Relaxed structures from a DFT study of IrCl3 adsorbed on Ir(111)

They can include metastable forms and reference structures, such as a clean host or a free molecule. Learned potentials proposed many of the starting structures, and made any amorphous part.

A slab (Cl3Ir97), relaxed in rev-vdW-DF2 with the first 64 atoms held:
100
Lattice="10.9144 0 0 -5.4572 9.4522 0 0 0 27.5" pbc="T T F"
Ir 1.364 0.788 6
Ir 4.093 0.788 6
Ir 6.822 0.788 6
Ir 9.55 0.788 6
Ir 0 3.151 6
Ir 2.729 3.151 6
Ir 5.457 3.151 6
Ir 8.186 3.151 6
Ir -1.364 5.514 6
Ir 1.364 5.514 6
Ir 4.093 5.514 6
Ir 6.822 5.514 6
Ir -2.729 7.877 6
Ir 0 7.877 6
Ir 2.729 7.877 6
Ir 5.457 7.877 6
Ir 0 0 8.228
Ir 2.729 0 8.228
Ir 5.457 0 8.228
Ir 8.186 0 8.228
Ir -1.364 2.363 8.228
Ir 1.364 2.363 8.228
Ir 4.093 2.363 8.228
Ir 6.822 2.363 8.228
Ir -2.729 4.726 8.228
Ir 0 4.726 8.228
Ir 2.729 4.726 8.228
Ir 5.457 4.726 8.228
Ir -4.093 7.089 8.228
Ir -1.364 7.089 8.228
Ir 1.364 7.089 8.228
Ir 4.093 7.089 8.228
Ir 0 1.575 10.456
Ir 2.729 1.575 10.456
Ir 5.457 1.575 10.456
Ir 8.186 1.575 10.456
Ir -1.364 3.938 10.456
Ir 1.364 3.938 10.456
Ir 4.093 3.938 10.456
Ir 6.822 3.938 10.456
Ir -2.729 6.301 10.456
Ir 0 6.301 10.456
Ir 2.729 6.301 10.456
Ir 5.457 6.301 10.456
Ir -4.093 8.665 10.456
Ir -1.364 8.665 10.456
Ir 1.364 8.665 10.456
Ir 4.093 8.665 10.456
Ir 1.364 0.788 12.684
Ir 4.093 0.788 12.684
Ir 6.822 0.788 12.684
Ir 9.55 0.788 12.684
Ir 0 3.151 12.684
Ir 2.729 3.151 12.684
Ir 5.457 3.151 12.684
Ir 8.186 3.151 12.684
Ir -1.364 5.514 12.684
Ir 1.364 5.514 12.684
Ir 4.093 5.514 12.684
Ir 6.822 5.514 12.684
Ir -2.729 7.877 12.684
Ir 0 7.877 12.684
Ir 2.729 7.877 12.684
Ir 5.457 7.877 12.684
Ir 0 0 14.891
Ir 2.736 0 14.889
Ir 5.466 0.015 14.908
Ir 8.186 0.012 14.912
Ir 1.37 2.364 14.892
Ir 4.112 2.363 14.934
Ir 6.827 2.36 14.923
Ir 9.54 2.357 14.912
Ir -0.005 4.722 14.886
Ir 2.74 4.719 14.909
Ir 5.466 4.709 14.934
Ir 8.177 4.711 14.908
Ir -4.09 7.083 14.889
Ir -1.366 7.09 14.896
Ir 1.366 7.095 14.886
Ir 4.095 7.084 14.892
Ir 2.712 1.547 17.072
Ir 8.243 1.542 17.124
Ir 0.038 1.567 17.07
Ir 1.331 3.942 17.068
Ir -1.342 3.952 17.069
Ir 4.051 3.963 17.114
Ir -2.724 6.297 17.078
Ir 0.001 6.301 17.074
Ir 2.709 6.328 17.068
Ir 5.473 6.33 17.072
Ir 1.363 8.638 17.069
Ir 4.119 8.636 17.07
Ir -4.082 8.658 17.079
Ir -1.358 8.663 17.078
Ir 5.425 1.546 17.194
Ir 6.83 3.981 17.194
Ir 6.154 2.746 19.324
Cl 8.159 1.593 19.483
Cl 4.136 3.909 19.476
Cl 6.125 2.763 21.596

A slab (Cl3Ir97), relaxed in rev-vdW-DF2 with the first 64 atoms held:
100
Lattice="10.9144 0 0 -5.4572 9.4522 0 0 0 27.5" pbc="T T F"
Ir 1.364 0.788 6
Ir 4.093 0.788 6
Ir 6.822 0.788 6
Ir 9.55 0.788 6
Ir 0 3.151 6
Ir 2.729 3.151 6
Ir 5.457 3.151 6
Ir 8.186 3.151 6
Ir -1.364 5.514 6
Ir 1.364 5.514 6
Ir 4.093 5.514 6
Ir 6.822 5.514 6
Ir -2.729 7.877 6
Ir 0 7.877 6
Ir 2.729 7.877 6
Ir 5.457 7.877 6
Ir 0 0 8.228
Ir 2.729 0 8.228
Ir 5.457 0 8.228
Ir 8.186 0 8.228
Ir -1.364 2.363 8.228
Ir 1.364 2.363 8.228
Ir 4.093 2.363 8.228
Ir 6.822 2.363 8.228
Ir -2.729 4.726 8.228
Ir 0 4.726 8.228
Ir 2.729 4.726 8.228
Ir 5.457 4.726 8.228
Ir -4.093 7.089 8.228
Ir -1.364 7.089 8.228
Ir 1.364 7.089 8.228
Ir 4.093 7.089 8.228
Ir 0 1.575 10.456
Ir 2.729 1.575 10.456
Ir 5.457 1.575 10.456
Ir 8.186 1.575 10.456
Ir -1.364 3.938 10.456
Ir 1.364 3.938 10.456
Ir 4.093 3.938 10.456
Ir 6.822 3.938 10.456
Ir -2.729 6.301 10.456
Ir 0 6.301 10.456
Ir 2.729 6.301 10.456
Ir 5.457 6.301 10.456
Ir -4.093 8.665 10.456
Ir -1.364 8.665 10.456
Ir 1.364 8.665 10.456
Ir 4.093 8.665 10.456
Ir 1.364 0.788 12.684
Ir 4.093 0.788 12.684
Ir 6.822 0.788 12.684
Ir 9.55 0.788 12.684
Ir 0 3.151 12.684
Ir 2.729 3.151 12.684
Ir 5.457 3.151 12.684
Ir 8.186 3.151 12.684
Ir -1.364 5.514 12.684
Ir 1.364 5.514 12.684
Ir 4.093 5.514 12.684
Ir 6.822 5.514 12.684
Ir -2.729 7.877 12.684
Ir 0 7.877 12.684
Ir 2.729 7.877 12.684
Ir 5.457 7.877 12.684
Ir 8.186 0 14.921
Ir 6.833 2.349 14.915
Ir 9.544 2.349 14.916
Ir 1.364 2.355 14.886
Ir 4.099 2.355 14.89
Ir -2.725 4.72 14.889
Ir 0.005 4.724 14.889
Ir 2.732 4.737 14.905
Ir 5.456 4.726 14.893
Ir -4.092 7.087 14.891
Ir -1.358 7.087 14.892
Ir 1.38 7.1 14.939
Ir 4.088 7.099 14.936
Ir -2.73 9.444 14.898
Ir 0.015 9.446 14.899
Ir 5.443 9.442 14.902
Ir 0.037 1.568 17.07
Ir 2.737 1.564 17.074
Ir 5.439 1.565 17.071
Ir 8.192 1.619 17.119
Ir 1.36 3.897 17.066
Ir 4.117 3.894 17.067
Ir -1.341 3.953 17.07
Ir 6.822 3.957 17.07
Ir 2.741 6.24 17.113
Ir -2.717 6.293 17.079
Ir -0.027 6.283 17.073
Ir 5.504 6.279 17.076
Ir -4.085 8.657 17.076
Ir -1.352 8.651 17.075
Ir 1.33 8.64 17.203
Ir 4.152 8.632 17.196
Ir 2.742 8.633 19.326
Cl 8.209 1.496 19.476
Cl 2.742 6.306 19.477
Cl 2.744 8.612 21.599

A slab (Cl3Ir97), relaxed in rev-vdW-DF2 with the first 64 atoms held:
100
Lattice="10.9144 0 0 -5.4572 9.4522 0 0 0 27.5" pbc="T T F"
Ir 1.364 0.788 6
Ir 4.093 0.788 6
Ir 6.822 0.788 6
Ir 9.55 0.788 6
Ir 0 3.151 6
Ir 2.729 3.151 6
Ir 5.457 3.151 6
Ir 8.186 3.151 6
Ir -1.364 5.514 6
Ir 1.364 5.514 6
Ir 4.093 5.514 6
Ir 6.822 5.514 6
Ir -2.729 7.877 6
Ir 0 7.877 6
Ir 2.729 7.877 6
Ir 5.457 7.877 6
Ir 0 0 8.228
Ir 2.729 0 8.228
Ir 5.457 0 8.228
Ir 8.186 0 8.228
Ir -1.364 2.363 8.228
Ir 1.364 2.363 8.228
Ir 4.093 2.363 8.228
Ir 6.822 2.363 8.228
Ir -2.729 4.726 8.228
Ir 0 4.726 8.228
Ir 2.729 4.726 8.228
Ir 5.457 4.726 8.228
Ir -4.093 7.089 8.228
Ir -1.364 7.089 8.228
Ir 1.364 7.089 8.228
Ir 4.093 7.089 8.228
Ir 0 1.575 10.456
Ir 2.729 1.575 10.456
Ir 5.457 1.575 10.456
Ir 8.186 1.575 10.456
Ir -1.364 3.938 10.456
Ir 1.364 3.938 10.456
Ir 4.093 3.938 10.456
Ir 6.822 3.938 10.456
Ir -2.729 6.301 10.456
Ir 0 6.301 10.456
Ir 2.729 6.301 10.456
Ir 5.457 6.301 10.456
Ir -4.093 8.665 10.456
Ir -1.364 8.665 10.456
Ir 1.364 8.665 10.456
Ir 4.093 8.665 10.456
Ir 1.364 0.788 12.684
Ir 4.093 0.788 12.684
Ir 6.822 0.788 12.684
Ir 9.55 0.788 12.684
Ir 0 3.151 12.684
Ir 2.729 3.151 12.684
Ir 5.457 3.151 12.684
Ir 8.186 3.151 12.684
Ir -1.364 5.514 12.684
Ir 1.364 5.514 12.684
Ir 4.093 5.514 12.684
Ir 6.822 5.514 12.684
Ir -2.729 7.877 12.684
Ir 0 7.877 12.684
Ir 2.729 7.877 12.684
Ir 5.457 7.877 12.684
Ir -1.361 2.379 14.935
Ir 1.36 2.359 14.892
Ir 4.096 2.357 14.885
Ir 6.829 2.359 14.891
Ir -2.711 4.728 14.906
Ir -0.007 4.723 14.902
Ir 2.733 4.724 14.889
Ir 5.465 4.726 14.885
Ir -4.087 7.102 14.905
Ir -1.361 7.087 14.902
Ir 1.363 7.097 14.902
Ir 4.094 7.095 14.892
Ir -5.443 9.444 14.94
Ir -2.737 9.441 14.904
Ir 0.008 9.436 14.906
Ir 2.716 9.441 14.935
Ir 0.011 1.575 17.088
Ir 2.739 1.597 17.072
Ir 5.463 1.591 17.071
Ir 8.185 1.576 17.082
Ir 1.399 3.919 17.073
Ir 4.107 3.93 17.075
Ir 6.811 3.926 17.071
Ir -2.852 6.224 17.087
Ir 0.151 6.213 17.084
Ir 2.763 6.282 17.073
Ir 5.444 6.282 17.072
Ir 4.098 8.655 17.088
Ir -1.359 8.811 17.087
Ir -1.353 3.922 17.197
Ir -4.098 8.668 17.19
Ir 1.384 8.663 17.198
Ir -1.34 7.077 18.832
Cl -3.542 8.348 19.545
Cl -1.345 4.562 19.555
Cl 0.834 8.337 19.556

A slab (Cl3Ir97), relaxed in rev-vdW-DF2 with the first 64 atoms held:
100
Lattice="10.9144 0 0 -5.4572 9.4522 0 0 0 27.5" pbc="T T F"
Ir 1.364 0.788 6
Ir 4.093 0.788 6
Ir 6.822 0.788 6
Ir 9.55 0.788 6
Ir 0 3.151 6
Ir 2.729 3.151 6
Ir 5.457 3.151 6
Ir 8.186 3.151 6
Ir -1.364 5.514 6
Ir 1.364 5.514 6
Ir 4.093 5.514 6
Ir 6.822 5.514 6
Ir -2.729 7.877 6
Ir 0 7.877 6
Ir 2.729 7.877 6
Ir 5.457 7.877 6
Ir 0 0 8.228
Ir 2.729 0 8.228
Ir 5.457 0 8.228
Ir 8.186 0 8.228
Ir -1.364 2.363 8.228
Ir 1.364 2.363 8.228
Ir 4.093 2.363 8.228
Ir 6.822 2.363 8.228
Ir -2.729 4.726 8.228
Ir 0 4.726 8.228
Ir 2.729 4.726 8.228
Ir 5.457 4.726 8.228
Ir -4.093 7.089 8.228
Ir -1.364 7.089 8.228
Ir 1.364 7.089 8.228
Ir 4.093 7.089 8.228
Ir 0 1.575 10.456
Ir 2.729 1.575 10.456
Ir 5.457 1.575 10.456
Ir 8.186 1.575 10.456
Ir -1.364 3.938 10.456
Ir 1.364 3.938 10.456
Ir 4.093 3.938 10.456
Ir 6.822 3.938 10.456
Ir -2.729 6.301 10.456
Ir 0 6.301 10.456
Ir 2.729 6.301 10.456
Ir 5.457 6.301 10.456
Ir -4.093 8.665 10.456
Ir -1.364 8.665 10.456
Ir 1.364 8.665 10.456
Ir 4.093 8.665 10.456
Ir 1.364 0.788 12.684
Ir 4.093 0.788 12.684
Ir 6.822 0.788 12.684
Ir 9.55 0.788 12.684
Ir 0 3.151 12.684
Ir 2.729 3.151 12.684
Ir 5.457 3.151 12.684
Ir 8.186 3.151 12.684
Ir -1.364 5.514 12.684
Ir 1.364 5.514 12.684
Ir 4.093 5.514 12.684
Ir 6.822 5.514 12.684
Ir -2.729 7.877 12.684
Ir 0 7.877 12.684
Ir 2.729 7.877 12.684
Ir 5.457 7.877 12.684
Ir 0.007 0.007 14.912
Ir 8.191 0.004 14.894
Ir -1.335 2.355 14.933
Ir 1.378 2.356 14.919
Ir 4.092 2.353 14.906
Ir 6.835 2.366 14.892
Ir -2.716 4.75 14.931
Ir 0.005 4.726 14.898
Ir 2.735 4.719 14.893
Ir 5.465 4.724 14.891
Ir -4.077 7.088 14.915
Ir -1.358 7.098 14.918
Ir 1.369 7.09 14.894
Ir 4.099 7.087 14.89
Ir -2.732 9.448 14.882
Ir -0.005 9.447 14.902
Ir 2.78 1.569 17.117
Ir 5.497 1.583 17.079
Ir 8.183 1.57 17.081
Ir -1.35 3.935 17.081
Ir 4.103 3.924 17.075
Ir 6.821 3.927 17.079
Ir 1.387 3.964 17.072
Ir 0.048 6.291 17.073
Ir 2.745 6.296 17.081
Ir 5.441 6.277 17.072
Ir -4.171 8.612 17.085
Ir 4.069 8.646 17.069
Ir -1.331 8.688 17.119
Ir 1.371 8.662 17.076
Ir 0.008 1.589 17.156
Ir -2.699 6.28 17.155
Ir -2.972 9.292 19.177
Cl 0.755 1.461 19.439
Cl -2.443 6.984 19.443
Cl -2.748 9.427 21.437

A slab (Cl3Ir97), relaxed in rev-vdW-DF2 with the first 64 atoms held:
100
Lattice="10.9144 0 0 -5.4572 9.4522 0 0 0 27.5" pbc="T T F"
Ir 1.364 0.788 6
Ir 4.093 0.788 6
Ir 6.822 0.788 6
Ir 9.55 0.788 6
Ir 0 3.151 6
Ir 2.729 3.151 6
Ir 5.457 3.151 6
Ir 8.186 3.151 6
Ir -1.364 5.514 6
Ir 1.364 5.514 6
Ir 4.093 5.514 6
Ir 6.822 5.514 6
Ir -2.729 7.877 6
Ir 0 7.877 6
Ir 2.729 7.877 6
Ir 5.457 7.877 6
Ir 0 0 8.228
Ir 2.729 0 8.228
Ir 5.457 0 8.228
Ir 8.186 0 8.228
Ir -1.364 2.363 8.228
Ir 1.364 2.363 8.228
Ir 4.093 2.363 8.228
Ir 6.822 2.363 8.228
Ir -2.729 4.726 8.228
Ir 0 4.726 8.228
Ir 2.729 4.726 8.228
Ir 5.457 4.726 8.228
Ir -4.093 7.089 8.228
Ir -1.364 7.089 8.228
Ir 1.364 7.089 8.228
Ir 4.093 7.089 8.228
Ir 0 1.575 10.456
Ir 2.729 1.575 10.456
Ir 5.457 1.575 10.456
Ir 8.186 1.575 10.456
Ir -1.364 3.938 10.456
Ir 1.364 3.938 10.456
Ir 4.093 3.938 10.456
Ir 6.822 3.938 10.456
Ir -2.729 6.301 10.456
Ir 0 6.301 10.456
Ir 2.729 6.301 10.456
Ir 5.457 6.301 10.456
Ir -4.093 8.665 10.456
Ir -1.364 8.665 10.456
Ir 1.364 8.665 10.456
Ir 4.093 8.665 10.456
Ir 1.364 0.788 12.684
Ir 4.093 0.788 12.684
Ir 6.822 0.788 12.684
Ir 9.55 0.788 12.684
Ir 0 3.151 12.684
Ir 2.729 3.151 12.684
Ir 5.457 3.151 12.684
Ir 8.186 3.151 12.684
Ir -1.364 5.514 12.684
Ir 1.364 5.514 12.684
Ir 4.093 5.514 12.684
Ir 6.822 5.514 12.684
Ir -2.729 7.877 12.684
Ir 0 7.877 12.684
Ir 2.729 7.877 12.684
Ir 5.457 7.877 12.684
Ir 5.455 -0.001 14.892
Ir 8.194 0.001 14.893
Ir -1.365 2.372 14.921
Ir 1.359 2.355 14.897
Ir 4.088 2.353 14.897
Ir 6.827 2.375 14.902
Ir -2.725 4.73 14.898
Ir -0.018 4.708 14.932
Ir 2.723 4.72 14.9
Ir 5.465 4.728 14.913
Ir -4.084 7.086 14.9
Ir -1.356 7.088 14.875
Ir 1.365 7.079 14.891
Ir 4.108 7.082 14.901
Ir -5.448 9.441 14.922
Ir -2.747 9.436 14.937
Ir 8.178 1.54 17.067
Ir 0.005 1.567 17.085
Ir 2.738 1.574 17.086
Ir 5.463 1.568 17.074
Ir 1.382 3.927 17.086
Ir 4.062 3.91 17.086
Ir 6.772 3.94 17.119
Ir 5.444 6.245 17.125
Ir -2.665 6.32 17.084
Ir 0.019 6.313 17.068
Ir 2.733 6.291 17.075
Ir -1.33 8.655 17.07
Ir 1.371 8.655 17.077
Ir 4.067 8.657 17.069
Ir -1.359 3.917 17.16
Ir -4.101 8.662 17.157
Ir 7.081 5.655 19.202
Cl -2.121 4.019 19.445
Cl -4.381 7.956 19.445
Cl 6.934 5.566 21.475
